Relaxed surfaces of Na2BaBi3TcO13 (P-3)

Miller indices refer to the conventional cell with roughly a = 5.6 Å, c = 22.9 Å. A slab's termination, or an adsorbate's site, needn't be the most stable one. Unless it was free, the lattice is the bulk crystal's, which may come from another functional.

A (11-20) slab (8 Ba, 24 Bi, 16 Na, 104 O and 8 Tc atoms), relaxed in r2SCAN+rVV10 with the first 64 atoms held:
160
Lattice="9.7418 0 0 0 22.8707 0 0 0 27.1559" pbc="T T F"
O 6.538 6.551 11.447
O 0.084 1.203 11.494
O 3.302 18.715 11.511
O 3.214 13.379 12.007
Bi 8.118 0.159 12.172
Na 4.871 2.196 12.172
Na 1.624 3.158 12.172
Bi 8.118 5.275 12.172
Bi 4.871 5.461 12.172
Ba 1.624 8.273 12.172
Tc 8.118 10.123 12.172
O 1.624 11.015 12.172
O 8.118 11.856 12.172
Tc 1.624 12.748 12.172
Ba 8.118 14.598 12.172
Bi 4.871 17.41 12.172
Bi 1.624 17.596 12.172
Na 8.118 19.713 12.172
Na 4.871 20.675 12.172
Bi 1.624 22.712 12.172
O 6.528 9.492 12.336
O 6.44 4.156 12.833
O 9.658 21.667 12.85
O 3.204 16.32 12.897
O 3.514 4.156 13.2
O 0.206 16.32 13.178
O 6.761 21.667 13.166
O 9.529 4.156 13.295
O 6.332 16.32 13.253
O 3.064 21.667 13.312
O 3.9 9.492 13.524
O 9.056 9.492 13.467
O 0.971 13.379 13.631
O 5.557 13.379 13.689
O 1.806 1.203 13.844
O 8.281 6.551 13.903
O 5.083 18.715 13.861
O 7.851 1.203 13.99
O 4.665 6.551 13.978
O 1.357 18.715 13.956
O 4.955 1.203 14.306
O 1.667 6.551 14.259
O 8.173 18.715 14.323
O 8.085 13.379 14.82
Bi 3.247 0.159 14.984
Na 0 2.196 14.984
Na 6.495 3.158 14.984
Bi 3.247 5.275 14.984
Bi 0 5.461 14.984
Ba 6.495 8.273 14.984
Tc 3.247 10.123 14.984
O 6.495 11.015 14.984
O 3.247 11.856 14.984
Tc 6.495 12.748 14.984
Ba 3.247 14.598 14.984
Bi 0 17.41 14.984
Bi 6.495 17.596 14.984
Na 3.247 19.713 14.984
Na 0 20.675 14.984
Bi 6.495 22.712 14.984
O 1.657 9.492 15.148
O 1.569 4.156 15.645
O 8.075 16.32 15.709
O 4.787 21.667 15.662
O 4.017 9.647 7.978
O 5.495 13.554 8.151
O 5.023 18.198 8.231
O 1.388 18.568 8.203
O 8.009 0.72 8.279
O 1.659 0.77 8.289
O 4.76 6.198 8.392
O 8.087 6.429 8.435
O 4.889 1.453 8.779
O 8.128 19.05 8.835
O 1.631 6.873 8.883
Na 9.684 21.849 8.898
Na 6.42 4.564 8.988
Na 3.289 19.429 9.232
Na 9.707 2.11 9.32
O 6.4 11.073 9.258
O 8.044 13.358 9.313
Bi 6.486 0.195 9.407
Bi 3.216 0.353 9.408
Bi 3.199 5.556 9.415
Bi 9.68 5.776 9.403
Ba 6.26 8.282 9.394
O 1.61 9.711 9.429
Tc 3.216 10.258 9.358
O 3.242 11.992 9.398
Tc 6.442 12.797 9.37
Bi 0.028 17.846 9.391
Bi 6.524 17.84 9.408
O 1.503 4.283 9.618
Ba 3.399 14.709 9.687
O 4.801 21.791 9.712
O 8.154 16.52 9.798
O 8.453 4.259 10.324
O 1.399 16.45 10.411
O 2.001 21.693 10.38
O 4.51 4.234 10.486
O 5.303 16.294 10.479
O 7.816 21.767 10.51
O 8.739 9.502 10.704
O 4.044 9.564 10.698
O 5.79 13.346 10.86
O 0.72 13.39 10.87
O 6.681 1.307 11.149
O 3.429 6.64 11.183
O 0.207 18.793 11.216
O 6.203 18.783 11.233
O 2.976 1.258 11.253
O 9.565 6.569 11.298
O 4.664 4.078 15.94
O 8.41 4.088 15.923
O 5.048 16.302 15.858
O 1.895 21.613 15.903
O 1.441 16.231 15.973
O 7.932 21.564 16.007
O 4.151 9.481 16.286
O 8.823 9.524 16.296
O 0.827 13.307 16.458
O 5.874 13.369 16.452
O 6.797 1.104 16.646
O 3.472 6.421 16.745
O 9.309 6.577 16.677
O 0.361 18.637 16.669
O 2.87 1.177 16.776
O 6.16 18.612 16.832
O 0.07 1.08 17.443
O 6.458 6.351 17.358
Ba 1.472 8.162 17.469
O 3.368 18.587 17.538
Bi 8.089 5.031 17.748
O 3.26 13.16 17.726
Bi 1.672 17.314 17.741
Bi 1.654 22.518 17.748
Bi 8.127 22.676 17.748
Bi 4.843 5.025 17.765
O 6.569 9.512 17.843
Tc 8.17 10.073 17.786
O 1.629 10.879 17.758
Tc 1.655 12.612 17.798
Ba 8.353 14.589 17.762
Bi 4.933 17.095 17.753
Na 4.906 20.76 17.836
Na 1.582 3.441 17.924
O 8.213 11.798 17.897
Na 8.192 18.307 18.168
Na 4.929 1.021 18.258
O 6.485 3.82 18.321
O 3.24 15.998 18.273
O 9.724 21.417 18.377
O 6.525 16.442 18.721
O 0.111 16.673 18.764
O 9.589 4.672 18.925
O 3.212 22.101 18.867
O 6.604 22.151 18.877
O 3.483 4.303 18.953
O 9.117 9.317 19.005
O 0.854 13.224 19.178

A (11-20) slab (8 Ba, 24 Bi, 16 Na, 104 O and 8 Tc atoms), relaxed in r2SCAN+rVV10 with the first 64 atoms held:
160
Lattice="9.7418 0 0 0 22.8707 0 0 0 27.8491" pbc="T T F"
O 0.084 1.203 11.841
O 6.538 6.551 11.794
O 3.302 18.715 11.858
O 3.214 13.379 12.354
Bi 8.118 0.159 12.518
Na 4.871 2.196 12.518
Na 1.624 3.158 12.518
Bi 8.118 5.275 12.518
Bi 4.871 5.461 12.518
Ba 1.624 8.273 12.518
Tc 8.118 10.123 12.518
O 1.624 11.015 12.518
O 8.118 11.856 12.518
Tc 1.624 12.748 12.518
Ba 8.118 14.598 12.518
Bi 4.871 17.41 12.518
Bi 1.624 17.596 12.518
Na 8.118 19.713 12.518
Na 4.871 20.675 12.518
Bi 1.624 22.712 12.518
O 6.528 9.492 12.683
O 6.44 4.156 13.179
O 3.204 16.32 13.243
O 9.658 21.667 13.196
O 3.514 4.156 13.547
O 0.206 16.32 13.524
O 6.761 21.667 13.513
O 9.529 4.156 13.641
O 6.332 16.32 13.6
O 3.064 21.667 13.658
O 9.056 9.492 13.814
O 3.9 9.492 13.871
O 0.971 13.379 13.978
O 5.557 13.379 14.035
O 1.806 1.203 14.191
O 8.281 6.551 14.249
O 5.083 18.715 14.208
O 7.851 1.203 14.336
O 4.665 6.551 14.325
O 1.357 18.715 14.302
O 1.667 6.551 14.606
O 4.955 1.203 14.653
O 8.173 18.715 14.67
O 8.085 13.379 15.166
Bi 3.247 0.159 15.331
Na 0 2.196 15.331
Na 6.495 3.158 15.331
Bi 3.247 5.275 15.331
Bi 0 5.461 15.331
Ba 6.495 8.273 15.331
Tc 3.247 10.123 15.331
O 6.495 11.015 15.331
O 3.247 11.856 15.331
Tc 6.495 12.748 15.331
Ba 3.247 14.598 15.331
Bi 0 17.41 15.331
Bi 6.495 17.596 15.331
Na 3.247 19.713 15.331
Na 0 20.675 15.331
Bi 6.495 22.712 15.331
O 1.657 9.492 15.495
O 1.569 4.156 15.991
O 4.787 21.667 16.008
O 8.075 16.32 16.055
O 1.116 18.071 8.028
O 4.165 9.415 8.459
O 5.557 13.6 8.483
O 5.071 18.223 8.538
O 8.041 0.598 8.622
O 1.775 0.748 8.574
O 8.107 6.629 8.86
O 1.329 19.349 8.898
O 4.993 1.364 9.168
O 8.141 19.014 9.173
Na 0.053 21.486 9.202
O 1.564 6.848 9.299
Na 0.13 2.074 9.634
Bi 3.17 5.388 9.615
O 6.468 11.106 9.574
O 3.365 11.936 9.609
Na 3.474 19.54 9.631
Tc 3.345 10.205 9.748
Tc 6.48 12.828 9.71
O 8.077 13.406 9.703
Bi 0.009 17.836 9.746
Bi 6.537 22.862 9.728
Bi 3.262 0.321 9.766
Bi 9.645 5.783 9.77
Bi 6.518 17.785 9.751
Ba 6.478 8.335 9.877
O 1.739 9.67 9.869
Na 6.422 3.224 10.045
Ba 3.405 14.666 9.999
O 1.408 4.25 10.05
O 4.804 21.686 10.054
O 8.112 16.484 10.186
O 8.401 4.253 10.69
O 1.443 16.528 10.663
O 2.027 21.689 10.739
O 5.246 16.291 10.808
O 4.575 4.163 10.921
O 7.842 21.671 10.908
O 8.747 9.515 11.046
O 4.157 9.683 11.161
O 5.787 13.342 11.195
O 0.736 13.395 11.206
O 6.691 1.247 11.413
O 3.496 6.594 11.38
O 6.192 18.776 11.548
O 2.996 1.243 11.597
O 0.161 18.753 11.582
O 9.532 6.577 11.683
O 5.08 16.293 16.166
O 4.71 4.118 16.267
O 8.421 4.094 16.301
O 1.875 21.628 16.252
O 7.921 21.624 16.436
O 1.375 16.277 16.469
O 4.135 9.476 16.643
O 8.825 9.528 16.654
O 0.714 13.188 16.688
O 5.866 13.356 16.803
O 6.771 1.2 16.941
O 0.295 18.708 16.929
O 9.367 6.58 17.041
O 2.844 1.182 17.11
O 3.427 6.342 17.186
O 6.211 18.617 17.159
O 6.501 6.386 17.663
O 0.067 1.184 17.795
Ba 1.466 8.205 17.85
O 3.463 18.621 17.799
Na 8.191 19.646 17.804
O 3.132 13.2 17.98
Ba 8.134 14.536 17.972
Bi 8.076 0.009 18.121
Bi 4.862 5.035 18.103
Bi 8.095 5.086 18.098
O 6.536 9.464 18.146
Tc 8.133 10.042 18.139
Tc 1.526 12.665 18.101
Bi 4.967 17.087 18.079
Bi 1.609 22.549 18.083
Na 1.396 3.331 18.218
O 1.506 10.935 18.241
Bi 1.701 17.482 18.234
Na 4.741 20.796 18.215
O 8.144 11.765 18.275
Na 4.818 1.385 18.647
O 3.307 16.022 18.55
O 6.471 3.856 18.676
O 9.62 21.506 18.681
O 3.542 3.521 18.951
O 6.505 16.242 18.989
O 6.572 22.273 19.227
O 9.541 4.648 19.311
O 3.096 22.122 19.275
O 9.056 9.27 19.366
O 0.706 13.455 19.39
O 3.755 4.8 19.821

A (11-20) slab (12 Ba, 36 Bi, 24 Na, 156 O and 12 Tc atoms), relaxed in r2SCAN+rVV10 with the first 88 atoms held:
240
Lattice="9.7418 0 0 0 22.8707 0 0 0 32.7803" pbc="T T F"
O 9.529 4.156 13.295
O 3.064 21.667 13.312
O 3.9 9.492 13.524
O 9.056 9.492 13.467
O 0.971 13.379 13.631
O 5.557 13.379 13.689
O 1.806 1.203 13.844
O 8.281 6.551 13.903
O 5.083 18.715 13.861
O 7.851 1.203 13.99
O 4.665 6.551 13.978
O 1.357 18.715 13.956
O 4.955 1.203 14.306
O 1.667 6.551 14.259
O 8.173 18.715 14.323
O 8.085 13.379 14.82
Bi 3.247 0.159 14.984
Na 0 2.196 14.984
Na 6.495 3.158 14.984
Bi 3.247 5.275 14.984
Bi 0 5.461 14.984
Ba 6.495 8.273 14.984
Tc 3.247 10.123 14.984
O 6.495 11.015 14.984
O 3.247 11.856 14.984
Tc 6.495 12.748 14.984
Ba 3.247 14.598 14.984
Bi 0 17.41 14.984
Bi 6.495 17.596 14.984
Na 3.247 19.713 14.984
Na 0 20.675 14.984
Bi 6.495 22.712 14.984
O 1.657 9.492 15.148
O 1.569 4.156 15.645
O 8.075 16.32 15.709
O 4.787 21.667 15.662
O 8.385 4.156 16.013
O 5.077 16.32 15.99
O 1.891 21.667 15.978
O 4.659 4.156 16.107
O 1.461 16.32 16.066
O 7.935 21.667 16.124
O 4.185 9.492 16.279
O 8.771 9.492 16.337
O 5.842 13.379 16.444
O 0.686 13.379 16.501
O 6.677 1.203 16.656
O 3.41 6.551 16.715
O 0.212 18.715 16.673
O 2.98 1.203 16.802
O 9.536 6.551 16.79
O 6.228 18.715 16.768
O 0.084 1.203 17.118
O 6.538 6.551 17.072
O 3.302 18.715 17.135
O 3.214 13.379 17.632
Bi 8.118 0.159 17.796
Na 4.871 2.196 17.796
Na 1.624 3.158 17.796
Bi 8.118 5.275 17.796
Bi 4.871 5.461 17.796
Ba 1.624 8.273 17.796
Tc 8.118 10.123 17.796
O 1.624 11.015 17.796
O 8.118 11.856 17.796
Tc 1.624 12.748 17.796
Ba 8.118 14.598 17.796
Bi 4.871 17.41 17.796
Bi 1.624 17.596 17.796
Na 8.118 19.713 17.796
Na 4.871 20.675 17.796
Bi 1.624 22.712 17.796
O 6.528 9.492 17.961
O 6.44 4.156 18.457
O 3.204 16.32 18.521
O 9.658 21.667 18.474
O 3.514 4.156 18.825
O 0.206 16.32 18.802
O 6.761 21.667 18.791
O 9.529 4.156 18.919
O 6.332 16.32 18.878
O 3.064 21.667 18.936
O 3.9 9.492 19.149
O 9.056 9.492 19.092
O 0.971 13.379 19.256
O 5.557 13.379 19.313
O 1.806 1.203 19.468
O 5.083 18.715 19.486
O 4.195 9.9 7.869
O 5.495 13.553 8.182
O 8.034 0.573 8.266
O 1.701 0.697 8.281
O 4.97 18.261 8.281
O 1.244 19.166 8.354
O 4.722 6.308 8.459
O 8.074 6.506 8.495
O 4.923 1.393 8.795
O 1.553 10.033 8.785
Na 9.738 21.576 8.839
O 8.067 19.226 8.857
Na 6.416 4.713 9.083
O 1.612 7.021 9.087
Tc 3.162 10.39 9.138
Na 9.709 1.983 9.243
Na 3.308 19.576 9.296
Bi 6.514 0.133 9.428
Bi 3.24 0.326 9.436
O 6.442 11.113 9.36
O 3.299 12.092 9.449
Tc 6.433 12.838 9.422
O 8.024 13.447 9.385
Bi 6.516 17.95 9.412
Bi 0.016 18.086 9.423
Bi 3.175 5.648 9.488
Bi 9.663 5.852 9.467
Ba 6.206 8.347 9.48
O 1.492 4.362 9.563
O 8.196 16.676 9.745
O 4.817 21.748 9.757
Ba 3.416 14.781 9.886
O 1.411 16.653 10.299
O 8.468 4.28 10.351
O 2.04 21.662 10.429
O 4.461 4.252 10.51
O 3.671 9.468 10.516
O 5.437 16.345 10.516
O 7.821 21.733 10.588
O 8.868 9.536 10.704
O 5.766 13.413 10.899
O 0.857 13.586 10.877
O 6.703 1.299 11.148
O 6.203 18.874 11.249
O 2.994 1.244 11.274
O 3.43 6.646 11.293
O 0.151 18.86 11.323
O 6.514 6.435 11.391
O 9.538 6.587 11.38
O 0.103 1.159 11.458
O 3.322 18.73 11.524
Ba 8.076 14.752 11.985
Tc 8.175 10.144 12.146
O 1.461 11.06 12.087
Na 4.86 20.766 12.069
Bi 8.128 0.171 12.204
Na 4.891 2.235 12.179
Na 1.623 3.096 12.168
Bi 8.111 5.246 12.21
Bi 4.86 5.427 12.224
Ba 1.637 8.345 12.2
O 6.577 9.515 12.223
O 8.176 11.869 12.17
Tc 1.62 12.77 12.185
O 3.259 13.261 12.172
Bi 4.906 17.479 12.185
Bi 1.625 17.642 12.174
Na 8.074 19.87 12.246
Bi 1.627 22.695 12.194
O 3.224 16.268 12.686
O 6.435 4.151 12.866
O 9.66 21.722 12.917
O 3.495 4.157 13.227
O 0.251 16.33 13.181
O 6.74 21.699 13.191
O 6.335 16.365 13.278
O 8.278 6.506 19.502
O 7.873 1.172 19.589
O 4.62 6.541 19.599
O 1.376 18.714 19.553
O 4.953 1.149 19.863
O 8.178 18.72 19.914
O 1.647 6.603 20.094
Na 6.538 3 20.535
Bi 3.244 0.175 20.586
Bi 3.246 5.228 20.606
Bi 9.707 5.392 20.595
O 1.612 9.609 20.609
Tc 3.251 10.101 20.596
O 6.437 11.001 20.61
Tc 6.437 12.726 20.634
O 8.036 13.356 20.557
Ba 3.233 14.525 20.581
Bi 0.011 17.443 20.557
Bi 6.501 17.625 20.57
Na 3.248 19.775 20.612
Na 9.722 20.636 20.601
Bi 6.484 22.699 20.576
Na 0.011 2.104 20.711
O 3.41 11.811 20.694
Ba 6.537 8.119 20.795
O 1.549 4.141 21.256
O 4.768 21.711 21.322
O 5.075 16.284 21.4
O 8.098 16.435 21.389
O 4.72 4.011 21.458
O 8.41 3.996 21.531
O 1.441 16.225 21.487
O 1.877 21.627 21.506
O 7.91 21.571 21.633
O 4.014 9.285 21.904
O 8.846 9.458 21.881
O 5.744 13.335 22.076
O 6.792 1.138 22.193
O 9.176 6.526 22.264
O 1.2 13.403 22.264
O 0.41 18.618 22.27
O 2.83 1.209 22.351
O 6.145 18.591 22.43
O 3.46 6.217 22.481
Ba 1.454 8.089 22.895
O 0.054 1.123 23.023
O 6.416 6.195 23.036
O 3.379 18.509 23.217
O 1.572 10.779 23.331
Ba 8.407 14.524 23.3
Bi 4.95 17.019 23.313
Bi 1.696 17.223 23.293
Bi 1.631 22.545 23.345
Bi 4.855 4.784 23.358
Bi 8.097 4.921 23.368
O 6.589 9.424 23.396
Tc 8.18 10.033 23.358
O 8.171 11.758 23.42
Bi 8.099 22.737 23.352
Na 1.563 3.294 23.484
Na 4.904 20.888 23.537
Tc 1.709 12.481 23.642
O 3.259 15.85 23.693
Na 8.197 18.157 23.697
Na 4.875 1.295 23.941
O 6.545 3.645 23.923
O 3.318 12.838 23.995
O 9.69 21.478 23.985
O 6.538 16.365 24.285
O 0.149 16.563 24.321
O 3.627 3.705 24.426
O 9.643 4.61 24.5
O 3.17 22.173 24.5
O 6.579 22.298 24.514
O 9.118 9.318 24.598
O 0.676 12.971 24.911

A (11-20) slab (12 Ba, 36 Bi, 24 Na, 156 O and 12 Tc atoms), relaxed in r2SCAN+rVV10 with the first 88 atoms held:
240
Lattice="9.7418 0 0 0 22.8707 0 0 0 33.4735" pbc="T T F"
O 9.529 4.156 13.641
O 3.064 21.667 13.658
O 9.056 9.492 13.814
O 3.9 9.492 13.871
O 0.971 13.379 13.978
O 5.557 13.379 14.035
O 1.806 1.203 14.191
O 8.281 6.551 14.249
O 5.083 18.715 14.208
O 7.851 1.203 14.336
O 4.665 6.551 14.325
O 1.357 18.715 14.302
O 1.667 6.551 14.606
O 4.955 1.203 14.653
O 8.173 18.715 14.67
O 8.085 13.379 15.166
Bi 3.247 0.159 15.331
Na 0 2.196 15.331
Na 6.495 3.158 15.331
Bi 3.247 5.275 15.331
Bi 0 5.461 15.331
Ba 6.495 8.273 15.331
Tc 3.247 10.123 15.331
O 6.495 11.015 15.331
O 3.247 11.856 15.331
Tc 6.495 12.748 15.331
Ba 3.247 14.598 15.331
Bi 0 17.41 15.331
Bi 6.495 17.596 15.331
Na 3.247 19.713 15.331
Na 0 20.675 15.331
Bi 6.495 22.712 15.331
O 1.657 9.492 15.495
O 1.569 4.156 15.991
O 4.787 21.667 16.008
O 8.075 16.32 16.055
O 5.077 16.32 16.337
O 1.891 21.667 16.325
O 8.385 4.156 16.359
O 1.461 16.32 16.412
O 4.659 4.156 16.454
O 7.935 21.667 16.471
O 4.185 9.492 16.626
O 8.771 9.492 16.683
O 0.686 13.379 16.848
O 5.842 13.379 16.79
O 6.677 1.203 17.003
O 0.212 18.715 17.02
O 2.98 1.203 17.148
O 3.41 6.551 17.061
O 9.536 6.551 17.137
O 6.228 18.715 17.114
O 6.538 6.551 17.418
O 0.084 1.203 17.465
O 3.302 18.715 17.482
O 3.214 13.379 17.979
Bi 8.118 0.159 18.143
Na 4.871 2.196 18.143
Na 1.624 3.158 18.143
Bi 8.118 5.275 18.143
Bi 4.871 5.461 18.143
Ba 1.624 8.273 18.143
Tc 8.118 10.123 18.143
O 1.624 11.015 18.143
O 8.118 11.856 18.143
Tc 1.624 12.748 18.143
Ba 8.118 14.598 18.143
Bi 4.871 17.41 18.143
Bi 1.624 17.596 18.143
Na 8.118 19.713 18.143
Na 4.871 20.675 18.143
Bi 1.624 22.712 18.143
O 6.528 9.492 18.307
O 6.44 4.156 18.804
O 9.658 21.667 18.821
O 3.204 16.32 18.868
O 0.206 16.32 19.149
O 6.761 21.667 19.137
O 3.514 4.156 19.171
O 6.332 16.32 19.224
O 9.529 4.156 19.266
O 3.064 21.667 19.283
O 9.056 9.492 19.438
O 3.9 9.492 19.495
O 0.971 13.379 19.602
O 5.557 13.379 19.66
O 1.806 1.203 19.815
O 5.083 18.715 19.832
O 1.117 18.222 8.04
O 4.28 9.49 8.434
O 5.557 13.645 8.511
O 1.785 0.746 8.603
O 5.083 18.303 8.571
O 8.054 0.597 8.66
O 8.075 6.6 8.89
O 1.33 19.485 8.937
O 5.006 1.37 9.187
O 8.149 19.116 9.201
Na 0.073 21.578 9.192
O 1.527 6.833 9.384
Na 0.108 2.059 9.614
Bi 3.124 5.356 9.59
O 6.509 11.153 9.579
Na 3.477 19.584 9.645
O 1.785 9.725 9.718
Tc 3.401 10.238 9.707
O 3.45 11.971 9.651
Tc 6.487 12.872 9.725
O 8.077 13.481 9.732
Bi 6.549 0.007 9.775
Bi 3.275 0.338 9.801
Bi 9.596 5.756 9.825
Bi 6.542 17.866 9.768
Bi 0.029 17.952 9.765
Ba 6.547 8.383 9.973
Na 6.393 3.221 10.084
O 1.368 4.219 10.058
O 4.82 21.702 10.095
Ba 3.415 14.684 10.211
O 8.148 16.577 10.179
O 1.445 16.625 10.649
O 8.366 4.229 10.748
O 5.345 16.336 10.842
O 2.057 21.688 10.773
O 4.512 4.128 10.93
O 8.863 9.59 11.047
O 7.849 21.681 10.956
O 4.117 9.639 11.147
O 5.8 13.369 11.222
O 0.886 13.496 11.209
O 3.493 6.577 11.336
O 6.694 1.258 11.461
O 3.007 1.254 11.63
O 0.164 18.817 11.637
O 6.21 18.842 11.578
O 9.474 6.567 11.718
O 0.1 1.15 11.793
O 6.501 6.523 11.858
O 3.329 18.729 11.878
Na 1.594 3.198 12.416
Ba 1.7 8.247 12.376
Ba 8.094 14.718 12.392
Bi 4.813 5.442 12.506
Tc 8.221 10.21 12.516
O 1.47 11.005 12.506
O 3.267 13.196 12.508
Bi 4.903 17.463 12.535
Bi 1.639 17.638 12.531
Na 4.861 20.725 12.468
Bi 1.634 22.709 12.545
Bi 8.138 0.169 12.558
Na 4.839 2.265 12.613
Bi 8.069 5.251 12.585
O 6.607 9.637 12.583
O 8.277 11.935 12.561
Tc 1.624 12.717 12.555
Na 8.091 19.839 12.576
O 3.221 16.264 13.053
O 6.401 4.148 13.203
O 9.668 21.72 13.26
O 0.256 16.333 13.524
O 6.744 21.702 13.532
O 3.45 4.185 13.565
O 6.337 16.362 13.618
O 7.868 1.169 19.942
O 4.615 6.538 19.95
O 8.276 6.509 19.855
O 1.421 18.685 19.908
O 4.945 1.15 20.213
O 8.212 18.723 20.271
O 1.65 6.607 20.421
Bi 3.237 0.162 20.928
Na 6.522 3.032 20.897
Bi 3.232 5.233 20.942
Bi 9.71 5.407 20.939
Tc 3.247 10.154 20.919
O 6.336 10.936 20.912
O 8.006 13.233 20.891
Bi 6.544 17.62 20.889
Na 0.032 20.606 20.861
Bi 6.474 22.702 20.915
Na 0.01 2.145 21.006
O 1.604 9.675 20.965
O 3.4 11.865 20.968
Tc 6.392 12.661 20.958
Bi 0.057 17.429 20.968
Ba 6.518 8.153 21.082
Ba 3.17 14.624 21.098
Na 3.277 19.673 21.057
O 1.542 4.142 21.595
O 8.112 16.348 21.616
O 4.771 21.721 21.681
O 4.707 4.054 21.837
O 5.138 16.303 21.756
O 1.864 21.616 21.844
O 8.403 4.029 21.896
O 7.919 21.612 22.013
O 1.378 16.294 22.138
O 3.985 9.375 22.265
O 8.813 9.502 22.251
O 0.754 13.232 22.327
O 5.749 13.28 22.426
O 6.764 1.19 22.518
O 0.359 18.743 22.544
O 9.267 6.535 22.632
O 2.814 1.182 22.7
O 6.247 18.642 22.726
O 3.425 6.246 22.824
O 6.464 6.294 23.295
Ba 1.456 8.186 23.262
O 0.051 1.168 23.379
O 3.503 18.652 23.415
Na 8.22 19.649 23.39
Ba 8.066 14.487 23.501
Bi 5.017 17.115 23.649
Bi 4.842 4.919 23.708
Bi 8.071 5.005 23.705
O 6.536 9.39 23.741
Tc 8.126 9.998 23.748
Bi 1.596 22.533 23.672
Bi 8.063 22.863 23.698
Na 1.394 3.286 23.829
O 1.421 10.9 23.823
Tc 1.47 12.633 23.766
O 3.086 13.146 23.755
O 8.104 11.717 23.894
Bi 1.747 17.514 23.884
Na 4.763 20.811 23.86
O 3.344 16.037 24.09
Na 4.798 1.293 24.282
O 6.464 3.754 24.272
O 9.607 21.5 24.286
O 3.541 3.385 24.537
O 6.538 16.27 24.583
O 6.559 22.273 24.814
O 9.529 4.568 24.903
O 3.086 22.125 24.871
O 9.056 9.226 24.962
O 0.59 13.38 25.039
O 3.754 4.648 25.434
